Relaxed structures from a DFT study of atomic F adsorbed on fluorinated α-Al2O3(1-102), with 8.2 terminal F and 8.2 bridging F per nm²

They can include metastable forms and reference structures, such as a clean host or a free molecule. Learned potentials proposed many of the starting structures, and made any amorphous part.

A slab (Al60F41O70, net moment 1 μB), relaxed in r2SCAN+rVV10 with the first 60 atoms held:
171
Lattice="10.7983 0 0 0.6738 11.2722 0 0 0 29" pbc="T T F"
F 8.85 0.266 5
F 0.411 1.904 5.001
F 4.666 2.52 5.001
F 7.024 4.159 5.001
F 0.482 4.775 5.001
F 2.84 6.413 5.001
F 7.095 7.029 5
F 9.453 8.667 5.001
F 2.911 9.284 5.001
F 5.269 10.922 5.001
F 1.98 0.335 6.452
F 6.678 0.714 6.452
F 8.594 2.59 6.452
F 2.493 2.968 6.452
F 4.409 4.844 6.452
F 9.107 5.222 6.452
F 11.023 7.099 6.452
F 4.922 7.477 6.452
F 6.838 9.353 6.452
F 0.738 9.731 6.452
Al 8.525 0.551 6.565
Al 0.829 1.789 6.566
Al 4.34 2.805 6.566
Al 7.442 4.043 6.566
Al 10.954 5.06 6.566
Al 3.258 6.297 6.566
Al 6.769 7.314 6.565
Al 9.871 8.552 6.565
Al 2.585 9.569 6.565
Al 5.686 10.806 6.566
O 10.213 0.896 7.395
O 4.372 1.134 7.395
O 6.029 3.15 7.395
O 10.986 3.389 7.395
O 1.844 5.405 7.395
O 6.801 5.643 7.395
O 8.458 7.659 7.395
O 2.617 7.898 7.395
O 4.273 9.914 7.395
O 9.231 10.152 7.395
Al 2.865 0.33 8.176
Al 6.187 1.45 8.176
Al 9.479 2.585 8.176
Al 2.002 3.704 8.176
Al 5.295 4.839 8.176
Al 8.616 5.959 8.176
Al 1.11 7.094 8.176
Al 4.431 8.213 8.176
Al 7.724 9.348 8.176
Al 11.045 10.468 8.176
O 8.004 1.367 8.489
O 1.796 1.802 8.488
O 3.819 3.622 8.489
O 8.411 4.057 8.489
O 10.433 5.876 8.489
O 4.226 6.311 8.489
O 6.248 8.13 8.489
O 10.84 8.565 8.489
O 2.063 10.385 8.489
O 6.655 10.82 8.489
O 10.096 2.151 9.843
O 1.309 3.982 9.85
O 7.916 6.236 9.848
O 1.732 6.669 9.849
O 8.337 8.921 9.848
O 5.485 1.727 9.853
O 5.905 4.415 9.857
O 3.74 8.49 9.855
O 10.35 10.741 9.851
O 4.148 11.176 9.854
Al 8.586 0.928 10.198
Al 1.104 2.046 10.193
Al 4.409 3.188 10.197
Al 7.722 4.302 10.194
Al 11.013 5.439 10.187
Al 3.547 6.552 10.194
Al 6.837 7.692 10.189
Al 10.154 8.813 10.188
Al 2.649 9.95 10.192
Al 5.966 11.079 10.193
O 7.091 0.09 10.911
O 1.233 0.345 10.927
O 2.916 2.349 10.921
O 7.829 2.591 10.87
O 9.53 4.6 10.886
O 3.66 4.853 10.924
O 5.347 6.857 10.924
O 10.275 7.109 10.905
O 1.162 9.114 10.911
O 6.09 9.368 10.917
Al 3.034 0.647 11.644
Al 6.372 1.771 11.649
Al 9.641 2.888 11.61
Al 2.15 4.013 11.621
Al 5.489 5.149 11.65
Al 8.775 6.257 11.627
Al 1.294 7.409 11.611
Al 4.601 8.53 11.629
Al 7.899 9.664 11.618
Al 11.195 10.796 11.638
O 4.846 0.54 11.982
O 9.44 0.963 11.979
O 0.666 2.785 11.968
O 5.265 3.227 11.993
O 7.292 5.049 12.001
O 1.093 5.488 11.968
O 3.104 7.304 11.986
O 7.7 7.736 11.965
O 9.71 9.544 11.97
O 3.516 9.985 11.98
O 8.924 3.147 13.223
O 6.939 1.327 13.345
O 2.734 3.581 13.326
O 9.392 5.85 13.302
O 0.616 7.655 13.324
O 5.193 8.109 13.348
O 7.22 9.909 13.341
O 1.011 10.3 13.338
O 2.351 0.889 13.367
O 4.779 5.404 13.358
Al 5.476 0.14 13.648
Al 0.373 5.806 13.622
Al 7.009 7.983 13.625
Al 10.315 9.085 13.624
Al 2.838 10.249 13.649
Al 8.825 1.396 13.749
Al 1.176 2.321 13.683
Al 4.597 3.516 13.673
Al 8.005 4.58 13.714
Al 3.72 6.88 13.659
O 0.729 4.087 14.296
O 10.596 1.448 14.387
O 4.734 1.817 14.441
O 7.147 6.363 14.441
O 8.826 8.313 14.438
O 4.635 10.585 14.435
O 9.595 10.778 14.439
O 6.393 3.838 14.463
O 2.239 6.085 14.481
O 2.987 8.566 14.454
Al 8.131 9.921 15.107
Al 11.305 11.114 15.088
Al 3.314 0.936 15.22
Al 5.793 5.445 15.249
Al 6.452 2.175 15.275
Al 2.259 4.424 15.331
Al 8.825 6.604 15.325
Al 1.587 7.659 15.289
Al 4.685 8.916 15.253
F 6.323 0.047 15.384
F 8.186 1.87 15.406
F 2.159 2.377 15.383
F 4.054 4.239 15.415
F 8.744 4.795 15.397
F 10.718 6.492 15.366
F 4.62 6.888 15.383
F 6.555 8.787 15.398
F 11.219 9.096 15.39
F 2.29 10.959 15.403
F 3.633 0.769 16.811
F 6.001 2.384 16.829
F 6.155 5.345 16.835
F 8.565 7.185 16.838
F 4.397 9.177 16.835
F 8.616 9.945 16.794
F 10.875 11.252 16.792
F 1.709 4.604 16.853
F 2.015 7.529 16.853
Al 9.863 10.38 17.993
F 10.693 9.029 18.342
F 8.564 0.212 19.001

A slab (Al60F41O70, net moment 1 μB), relaxed in r2SCAN+rVV10 with the first 60 atoms held:
171
Lattice="10.7983 0 0 0.6738 11.2722 0 0 0 29" pbc="T T F"
F 8.85 0.266 5
F 0.411 1.904 5.001
F 4.666 2.52 5.001
F 7.024 4.159 5.001
F 0.482 4.775 5.001
F 2.84 6.413 5.001
F 7.095 7.029 5
F 9.453 8.667 5.001
F 2.911 9.284 5.001
F 5.269 10.922 5.001
F 1.98 0.335 6.452
F 6.678 0.714 6.452
F 8.594 2.59 6.452
F 2.493 2.968 6.452
F 4.409 4.844 6.452
F 9.107 5.222 6.452
F 11.023 7.099 6.452
F 4.922 7.477 6.452
F 6.838 9.353 6.452
F 0.738 9.731 6.452
Al 8.525 0.551 6.565
Al 0.829 1.789 6.566
Al 4.34 2.805 6.566
Al 7.442 4.043 6.566
Al 10.954 5.06 6.566
Al 3.258 6.297 6.566
Al 6.769 7.314 6.565
Al 9.871 8.552 6.565
Al 2.585 9.569 6.565
Al 5.686 10.806 6.566
O 10.213 0.896 7.395
O 4.372 1.134 7.395
O 6.029 3.15 7.395
O 10.986 3.389 7.395
O 1.844 5.405 7.395
O 6.801 5.643 7.395
O 8.458 7.659 7.395
O 2.617 7.898 7.395
O 4.273 9.914 7.395
O 9.231 10.152 7.395
Al 2.865 0.33 8.176
Al 6.187 1.45 8.176
Al 9.479 2.585 8.176
Al 2.002 3.704 8.176
Al 5.295 4.839 8.176
Al 8.616 5.959 8.176
Al 1.11 7.094 8.176
Al 4.431 8.213 8.176
Al 7.724 9.348 8.176
Al 11.045 10.468 8.176
O 8.004 1.367 8.489
O 1.796 1.802 8.488
O 3.819 3.622 8.489
O 8.411 4.057 8.489
O 10.433 5.876 8.489
O 4.226 6.311 8.489
O 6.248 8.13 8.489
O 10.84 8.565 8.489
O 2.063 10.385 8.489
O 6.655 10.82 8.489
O 10.096 2.152 9.843
O 1.309 3.983 9.85
O 7.916 6.236 9.848
O 1.732 6.669 9.849
O 8.337 8.921 9.848
O 5.485 1.727 9.853
O 5.905 4.415 9.857
O 3.74 8.49 9.855
O 10.35 10.741 9.851
O 4.148 11.176 9.854
Al 8.586 0.928 10.198
Al 1.104 2.046 10.193
Al 4.409 3.188 10.197
Al 7.722 4.301 10.194
Al 11.014 5.439 10.187
Al 3.547 6.552 10.195
Al 6.836 7.692 10.189
Al 10.153 8.813 10.188
Al 2.649 9.95 10.192
Al 5.966 11.079 10.193
O 7.091 0.089 10.911
O 1.233 0.345 10.927
O 2.916 2.349 10.921
O 7.829 2.591 10.87
O 9.53 4.6 10.886
O 3.66 4.853 10.923
O 5.347 6.858 10.924
O 10.276 7.109 10.906
O 1.161 9.114 10.912
O 6.09 9.368 10.918
Al 3.035 0.648 11.643
Al 6.373 1.771 11.649
Al 9.642 2.887 11.61
Al 2.15 4.013 11.621
Al 5.489 5.149 11.649
Al 8.774 6.256 11.626
Al 1.294 7.409 11.612
Al 4.601 8.531 11.63
Al 7.898 9.665 11.619
Al 11.194 10.797 11.637
O 4.847 0.54 11.982
O 9.44 0.964 11.978
O 0.666 2.785 11.968
O 5.265 3.227 11.993
O 7.292 5.049 12
O 1.093 5.488 11.969
O 3.104 7.304 11.987
O 7.7 7.736 11.965
O 9.709 9.544 11.97
O 3.516 9.985 11.98
O 8.924 3.146 13.223
O 6.94 1.326 13.342
O 2.735 3.581 13.327
O 9.39 5.849 13.3
O 0.617 7.655 13.327
O 5.193 8.109 13.349
O 7.219 9.909 13.342
O 1.011 10.3 13.337
O 2.351 0.889 13.366
O 4.779 5.404 13.357
Al 5.477 0.142 13.648
Al 0.37 5.804 13.622
Al 7.01 7.983 13.625
Al 10.312 9.086 13.625
Al 2.839 10.251 13.649
Al 8.822 1.396 13.75
Al 1.175 2.32 13.683
Al 4.6 3.515 13.674
Al 8.004 4.579 13.713
Al 3.722 6.879 13.66
O 0.731 4.086 14.297
O 10.595 1.448 14.385
O 4.734 1.816 14.442
O 7.147 6.363 14.442
O 8.825 8.312 14.436
O 4.636 10.586 14.435
O 9.592 10.781 14.438
O 6.393 3.838 14.464
O 2.241 6.087 14.485
O 2.987 8.567 14.454
Al 8.132 9.921 15.108
Al 11.305 11.112 15.086
Al 3.315 0.936 15.222
Al 6.449 2.178 15.288
Al 2.26 4.425 15.33
Al 5.793 5.444 15.251
Al 8.824 6.602 15.325
Al 1.581 7.663 15.277
Al 4.686 8.917 15.252
F 6.325 0.049 15.389
F 8.182 1.872 15.409
F 2.16 2.377 15.384
F 4.056 4.24 15.415
F 8.742 4.793 15.395
F 10.715 6.486 15.361
F 4.619 6.887 15.383
F 6.555 8.788 15.4
F 11.21 9.103 15.387
F 2.291 10.959 15.4
F 3.632 0.763 16.812
F 5.973 2.405 16.83
F 6.158 5.352 16.837
F 8.581 7.183 16.839
F 4.392 9.168 16.834
F 8.633 9.936 16.79
F 10.89 11.261 16.789
F 1.715 4.609 16.853
F 1.958 7.561 16.858
Al 9.694 10.705 18.002
F 8.243 0.768 18.503
F 10.407 9.546 18.882

A slab (Al60F41O70, net moment 1 μB), relaxed in r2SCAN+rVV10 with the first 60 atoms held:
171
Lattice="10.7983 0 0 0.6738 11.2722 0 0 0 29" pbc="T T F"
F 8.85 0.266 5
F 0.411 1.904 5.001
F 4.666 2.52 5.001
F 7.024 4.159 5.001
F 0.482 4.775 5.001
F 2.84 6.413 5.001
F 7.095 7.029 5
F 9.453 8.667 5.001
F 2.911 9.284 5.001
F 5.269 10.922 5.001
F 1.98 0.335 6.452
F 6.678 0.714 6.452
F 8.594 2.59 6.452
F 2.493 2.968 6.452
F 4.409 4.844 6.452
F 9.107 5.222 6.452
F 11.023 7.099 6.452
F 4.922 7.477 6.452
F 6.838 9.353 6.452
F 0.738 9.731 6.452
Al 8.525 0.551 6.565
Al 0.829 1.789 6.566
Al 4.34 2.805 6.566
Al 7.442 4.043 6.566
Al 10.954 5.06 6.566
Al 3.258 6.297 6.566
Al 6.769 7.314 6.565
Al 9.871 8.552 6.565
Al 2.585 9.569 6.565
Al 5.686 10.806 6.566
O 10.213 0.896 7.395
O 4.372 1.134 7.395
O 6.029 3.15 7.395
O 10.986 3.389 7.395
O 1.844 5.405 7.395
O 6.801 5.643 7.395
O 8.458 7.659 7.395
O 2.617 7.898 7.395
O 4.273 9.914 7.395
O 9.231 10.152 7.395
Al 2.865 0.33 8.176
Al 6.187 1.45 8.176
Al 9.479 2.585 8.176
Al 2.002 3.704 8.176
Al 5.295 4.839 8.176
Al 8.616 5.959 8.176
Al 1.11 7.094 8.176
Al 4.431 8.213 8.176
Al 7.724 9.348 8.176
Al 11.045 10.468 8.176
O 8.004 1.367 8.489
O 1.796 1.802 8.488
O 3.819 3.622 8.489
O 8.411 4.057 8.489
O 10.433 5.876 8.489
O 4.226 6.311 8.489
O 6.248 8.13 8.489
O 10.84 8.565 8.489
O 2.063 10.385 8.489
O 6.655 10.82 8.489
O 10.096 2.152 9.843
O 1.309 3.982 9.85
O 7.916 6.236 9.848
O 1.732 6.669 9.849
O 8.337 8.921 9.848
O 5.485 1.727 9.853
O 5.905 4.415 9.857
O 3.74 8.49 9.855
O 10.35 10.741 9.851
O 4.148 11.176 9.854
Al 8.586 0.928 10.198
Al 1.104 2.046 10.193
Al 4.409 3.188 10.197
Al 7.722 4.302 10.194
Al 11.014 5.439 10.187
Al 3.547 6.552 10.194
Al 6.837 7.692 10.189
Al 10.153 8.813 10.188
Al 2.649 9.95 10.192
Al 5.966 11.079 10.193
O 7.091 0.09 10.911
O 1.233 0.345 10.927
O 2.916 2.349 10.921
O 7.829 2.591 10.87
O 9.53 4.6 10.886
O 3.66 4.853 10.924
O 5.347 6.857 10.924
O 10.275 7.109 10.905
O 1.161 9.114 10.911
O 6.09 9.368 10.917
Al 3.034 0.647 11.644
Al 6.372 1.771 11.649
Al 9.642 2.888 11.61
Al 2.15 4.013 11.621
Al 5.489 5.149 11.65
Al 8.775 6.257 11.626
Al 1.294 7.409 11.611
Al 4.601 8.53 11.629
Al 7.899 9.665 11.619
Al 11.195 10.796 11.638
O 4.846 0.54 11.982
O 9.44 0.963 11.978
O 0.666 2.785 11.968
O 5.265 3.227 11.993
O 7.292 5.049 12
O 1.093 5.488 11.968
O 3.104 7.304 11.986
O 7.7 7.736 11.965
O 9.71 9.544 11.97
O 3.516 9.985 11.98
O 8.924 3.147 13.223
O 6.939 1.327 13.345
O 2.734 3.581 13.326
O 9.392 5.85 13.301
O 0.616 7.655 13.323
O 5.193 8.109 13.348
O 7.22 9.909 13.341
O 1.011 10.3 13.338
O 2.351 0.889 13.366
O 4.779 5.404 13.358
Al 5.476 0.14 13.648
Al 0.373 5.806 13.622
Al 7.009 7.983 13.625
Al 10.314 9.085 13.624
Al 2.839 10.249 13.649
Al 8.825 1.396 13.749
Al 1.176 2.321 13.683
Al 4.597 3.516 13.673
Al 8.005 4.58 13.713
Al 3.72 6.88 13.659
O 0.73 4.087 14.296
O 10.596 1.448 14.386
O 4.734 1.817 14.441
O 7.147 6.363 14.441
O 8.826 8.313 14.438
O 4.635 10.585 14.435
O 9.595 10.778 14.439
O 6.393 3.838 14.463
O 2.239 6.085 14.481
O 2.987 8.566 14.454
Al 8.132 9.921 15.107
Al 11.305 11.114 15.089
Al 3.314 0.936 15.221
Al 5.793 5.445 15.248
Al 6.451 2.175 15.275
Al 2.259 4.426 15.331
Al 8.825 6.604 15.325
Al 1.586 7.659 15.289
Al 4.685 8.916 15.254
F 6.323 0.047 15.384
F 8.186 1.871 15.406
F 2.159 2.377 15.383
F 4.054 4.239 15.415
F 8.744 4.796 15.397
F 10.718 6.492 15.366
F 4.62 6.888 15.383
F 6.554 8.787 15.397
F 11.218 9.097 15.39
F 2.291 10.96 15.403
F 3.633 0.769 16.811
F 6.002 2.383 16.829
F 6.154 5.345 16.835
F 8.565 7.185 16.838
F 4.398 9.178 16.835
F 8.616 9.945 16.794
F 10.875 11.252 16.792
F 1.708 4.603 16.853
F 2.015 7.529 16.852
Al 9.862 10.382 17.993
F 10.69 9.031 18.346
F 8.561 0.214 19

A slab (Al60F41O70, net moment 1 μB), relaxed in r2SCAN+rVV10 with the first 60 atoms held:
171
Lattice="10.7983 0 0 0.6738 11.2722 0 0 0 29" pbc="T T F"
F 8.85 0.266 5
F 0.411 1.904 5.001
F 4.666 2.52 5.001
F 7.024 4.159 5.001
F 0.482 4.775 5.001
F 2.84 6.413 5.001
F 7.095 7.029 5
F 9.453 8.667 5.001
F 2.911 9.284 5.001
F 5.269 10.922 5.001
F 1.98 0.335 6.452
F 6.678 0.714 6.452
F 8.594 2.59 6.452
F 2.493 2.968 6.452
F 4.409 4.844 6.452
F 9.107 5.222 6.452
F 11.023 7.099 6.452
F 4.922 7.477 6.452
F 6.838 9.353 6.452
F 0.738 9.731 6.452
Al 8.525 0.551 6.565
Al 0.829 1.789 6.566
Al 4.34 2.805 6.566
Al 7.442 4.043 6.566
Al 10.954 5.06 6.566
Al 3.258 6.297 6.566
Al 6.769 7.314 6.565
Al 9.871 8.552 6.565
Al 2.585 9.569 6.565
Al 5.686 10.806 6.566
O 10.213 0.896 7.395
O 4.372 1.134 7.395
O 6.029 3.15 7.395
O 10.986 3.389 7.395
O 1.844 5.405 7.395
O 6.801 5.643 7.395
O 8.458 7.659 7.395
O 2.617 7.898 7.395
O 4.273 9.914 7.395
O 9.231 10.152 7.395
Al 2.865 0.33 8.176
Al 6.187 1.45 8.176
Al 9.479 2.585 8.176
Al 2.002 3.704 8.176
Al 5.295 4.839 8.176
Al 8.616 5.959 8.176
Al 1.11 7.094 8.176
Al 4.431 8.213 8.176
Al 7.724 9.348 8.176
Al 11.045 10.468 8.176
O 8.004 1.367 8.489
O 1.796 1.802 8.488
O 3.819 3.622 8.489
O 8.411 4.057 8.489
O 10.433 5.876 8.489
O 4.226 6.311 8.489
O 6.248 8.13 8.489
O 10.84 8.565 8.489
O 2.063 10.385 8.489
O 6.655 10.82 8.489
O 10.096 2.155 9.838
O 1.305 3.988 9.847
O 1.729 6.667 9.849
O 8.341 8.921 9.848
O 10.354 10.739 9.847
O 5.484 1.724 9.863
O 5.903 4.403 9.862
O 7.914 6.234 9.851
O 3.74 8.495 9.852
O 4.152 11.175 9.859
Al 8.588 0.921 10.192
Al 1.105 2.046 10.191
Al 4.406 3.195 10.2
Al 7.715 4.313 10.194
Al 11.01 5.456 10.191
Al 3.544 6.549 10.204
Al 6.832 7.686 10.188
Al 10.161 8.806 10.188
Al 2.656 9.945 10.191
Al 5.969 11.07 10.189
O 7.09 0.095 10.934
O 1.24 0.345 10.931
O 2.913 2.342 10.918
O 7.829 2.595 10.874
O 9.523 4.608 10.887
O 3.659 4.844 10.922
O 5.349 6.837 10.878
O 10.271 7.108 10.898
O 1.172 9.114 10.914
O 6.094 9.368 10.905
Al 3.023 0.635 11.647
Al 6.363 1.787 11.644
Al 9.639 2.91 11.588
Al 2.138 4.029 11.597
Al 8.774 6.272 11.64
Al 1.313 7.407 11.635
Al 4.597 8.504 11.618
Al 7.906 9.64 11.61
Al 11.219 10.777 11.636
Al 5.478 5.169 11.671
O 9.448 0.954 11.94
O 4.846 0.551 12.002
O 0.654 2.796 11.953
O 5.26 3.228 12.02
O 7.287 5.054 12.019
O 1.089 5.488 11.981
O 3.11 7.289 11.987
O 7.704 7.741 11.987
O 9.718 9.549 11.966
O 3.544 9.996 12.003
O 8.917 3.128 13.223
O 5.209 8.058 13.236
O 2.716 3.539 13.282
O 9.389 5.834 13.31
O 0.559 7.645 13.301
O 7.231 9.9 13.331
O 1.032 10.307 13.343
O 2.381 0.905 13.382
O 6.948 1.362 13.385
O 4.772 5.402 13.378
Al 5.461 0.052 13.606
Al 8.893 1.353 13.643
Al 6.917 8.014 13.647
Al 10.333 9.085 13.615
Al 1.183 2.372 13.659
Al 4.545 3.585 13.68
Al 8.027 4.589 13.711
Al 0.388 5.828 13.651
Al 2.908 10.132 13.71
Al 3.779 7.026 13.781
O 10.623 1.452 14.304
O 0.775 4.099 14.346
O 2.858 8.519 14.385
O 9.588 10.81 14.392
O 4.732 1.908 14.519
O 6.421 3.841 14.511
O 7.147 6.412 14.492
O 8.86 8.342 14.483
O 2.203 6.114 14.566
O 4.681 10.647 14.557
Al 3.246 1.002 15.06
Al 6.468 2.145 15.101
Al 8.159 9.903 15.121
Al 11.323 11.13 15.055
F 6.297 0.094 15.284
Al 5.797 5.492 15.271
Al 8.823 6.634 15.335
F 8.34 1.835 15.437
F 2.147 2.339 15.443
F 3.959 4.196 15.428
F 8.728 4.801 15.414
F 10.667 6.486 15.377
F 4.591 6.758 15.428
Al 1.633 7.719 15.368
F 11.219 9.189 15.439
F 2.286 11.004 15.436
Al 2.202 4.544 15.467
F 6.611 8.96 15.507
Al 5.11 10.102 16.428
F 10.043 0.426 16.645
F 3.714 0.538 16.675
F 6.123 5.098 16.835
F 3.909 9.06 16.795
F 8.612 10.518 16.758
F 6.649 1.827 16.859
F 8.535 7.212 16.853
F 1.697 4.519 17.012
F 1.726 7.48 16.98
Al 8.332 0.938 17.132
F 6.251 10.357 17.593
F 8.629 1.482 18.626

A slab (Al60F40O70), relaxed in r2SCAN+rVV10 with the first 60 atoms held:
170
Lattice="10.7983 0 0 0.6738 11.2722 0 0 0 29" pbc="T T F"
F 8.85 0.266 5
F 0.411 1.904 5.001
F 4.666 2.52 5.001
F 7.024 4.159 5.001
F 0.482 4.775 5.001
F 2.84 6.413 5.001
F 7.095 7.029 5
F 9.453 8.667 5.001
F 2.911 9.284 5.001
F 5.269 10.922 5.001
F 1.98 0.335 6.452
F 6.678 0.714 6.452
F 8.594 2.59 6.452
F 2.493 2.968 6.452
F 4.409 4.844 6.452
F 9.107 5.222 6.452
F 11.023 7.099 6.452
F 4.922 7.477 6.452
F 6.838 9.353 6.452
F 0.738 9.731 6.452
Al 8.525 0.551 6.565
Al 0.829 1.789 6.566
Al 4.34 2.805 6.566
Al 7.442 4.043 6.566
Al 10.954 5.06 6.566
Al 3.258 6.297 6.566
Al 6.769 7.314 6.565
Al 9.871 8.552 6.565
Al 2.585 9.569 6.565
Al 5.686 10.806 6.566
O 10.213 0.896 7.395
O 4.372 1.134 7.395
O 6.029 3.15 7.395
O 10.986 3.389 7.395
O 1.844 5.405 7.395
O 6.801 5.643 7.395
O 8.458 7.659 7.395
O 2.617 7.898 7.395
O 4.273 9.914 7.395
O 9.231 10.152 7.395
Al 2.865 0.33 8.176
Al 6.187 1.45 8.176
Al 9.479 2.585 8.176
Al 2.002 3.704 8.176
Al 5.295 4.839 8.176
Al 8.616 5.959 8.176
Al 1.11 7.094 8.176
Al 4.431 8.213 8.176
Al 7.724 9.348 8.176
Al 11.045 10.468 8.176
O 8.004 1.367 8.489
O 1.796 1.802 8.488
O 3.819 3.622 8.489
O 8.411 4.057 8.489
O 10.433 5.876 8.489
O 4.226 6.311 8.489
O 6.248 8.13 8.489
O 10.84 8.565 8.489
O 2.063 10.385 8.489
O 6.655 10.82 8.489
O 10.094 2.154 9.845
O 7.918 6.236 9.848
O 8.34 8.92 9.848
O 5.483 1.728 9.854
O 1.313 3.98 9.851
O 5.906 4.42 9.855
O 1.728 6.667 9.852
O 3.738 8.491 9.851
O 10.348 10.74 9.851
O 4.149 11.177 9.852
Al 8.585 0.93 10.197
Al 1.103 2.066 10.194
Al 4.407 3.194 10.197
Al 7.723 4.306 10.192
Al 11.024 5.43 10.192
Al 3.538 6.548 10.194
Al 6.84 7.687 10.185
Al 10.159 8.805 10.19
Al 2.639 9.944 10.185
Al 5.967 11.081 10.191
O 7.089 0.091 10.915
O 1.227 0.348 10.915
O 2.914 2.354 10.915
O 7.828 2.592 10.863
O 9.528 4.603 10.89
O 3.666 4.856 10.934
O 5.348 6.863 10.921
O 10.275 7.106 10.917
O 1.159 9.109 10.922
O 6.092 9.371 10.913
Al 3.024 0.658 11.61
Al 6.373 1.781 11.642
Al 9.628 2.891 11.61
Al 5.497 5.156 11.646
Al 8.778 6.252 11.638
Al 1.28 7.388 11.639
Al 4.603 8.528 11.612
Al 7.9 9.659 11.61
Al 11.188 10.803 11.629
Al 2.175 4.005 11.675
O 4.838 0.542 11.983
O 9.435 0.963 11.979
O 0.653 2.81 11.975
O 5.281 3.232 11.989
O 7.295 5.051 12.001
O 1.095 5.482 11.982
O 3.103 7.313 11.982
O 7.699 7.734 11.964
O 9.707 9.544 11.971
O 3.516 9.986 11.961
O 8.905 3.135 13.22
O 2.298 0.902 13.314
O 9.379 5.851 13.321
O 5.185 8.133 13.345
O 7.221 9.901 13.335
O 1.003 10.303 13.339
O 6.931 1.326 13.351
O 2.798 3.556 13.364
O 4.801 5.433 13.355
O 0.608 7.648 13.354
Al 5.507 0.126 13.627
Al 3.722 6.89 13.647
Al 7.002 7.974 13.622
Al 10.301 9.075 13.621
Al 2.803 10.207 13.593
Al 1.047 2.488 13.731
Al 4.591 3.532 13.658
Al 8.006 4.572 13.723
Al 0.359 5.698 13.665
Al 8.822 1.397 13.756
O 10.581 1.442 14.4
O 4.723 1.801 14.443
O 0.658 4.109 14.427
O 7.129 6.366 14.447
O 8.817 8.313 14.44
O 2.981 8.591 14.441
O 4.627 10.62 14.423
O 9.585 10.781 14.441
O 6.391 3.826 14.467
O 2.262 6.117 14.46
Al 3.209 0.962 14.874
Al 8.132 9.911 15.106
Al 11.306 11.11 15.081
Al 2.24 4.448 15.236
Al 5.763 5.441 15.241
Al 1.551 7.65 15.242
Al 4.669 8.916 15.243
Al 6.44 2.175 15.264
Al 8.821 6.597 15.325
F 6.313 0.023 15.378
F 8.161 1.868 15.428
F 4.101 4.272 15.385
F 8.709 4.798 15.416
F 10.713 6.533 15.4
F 4.625 6.951 15.405
F 6.535 8.796 15.4
F 11.22 9.14 15.391
F 2.348 11.023 15.41
F 2.237 2.259 15.51
F 5.859 2.236 16.801
F 1.969 4.607 16.843
F 6.143 5.33 16.827
F 8.537 7.198 16.83
F 2.034 7.629 16.804
F 4.4 9.426 16.782
F 8.622 9.946 16.795
F 10.9 11.256 16.795
Al 9.85 10.428 17.989
F 10.67 9.104 18.446
F 8.518 0.302 18.931
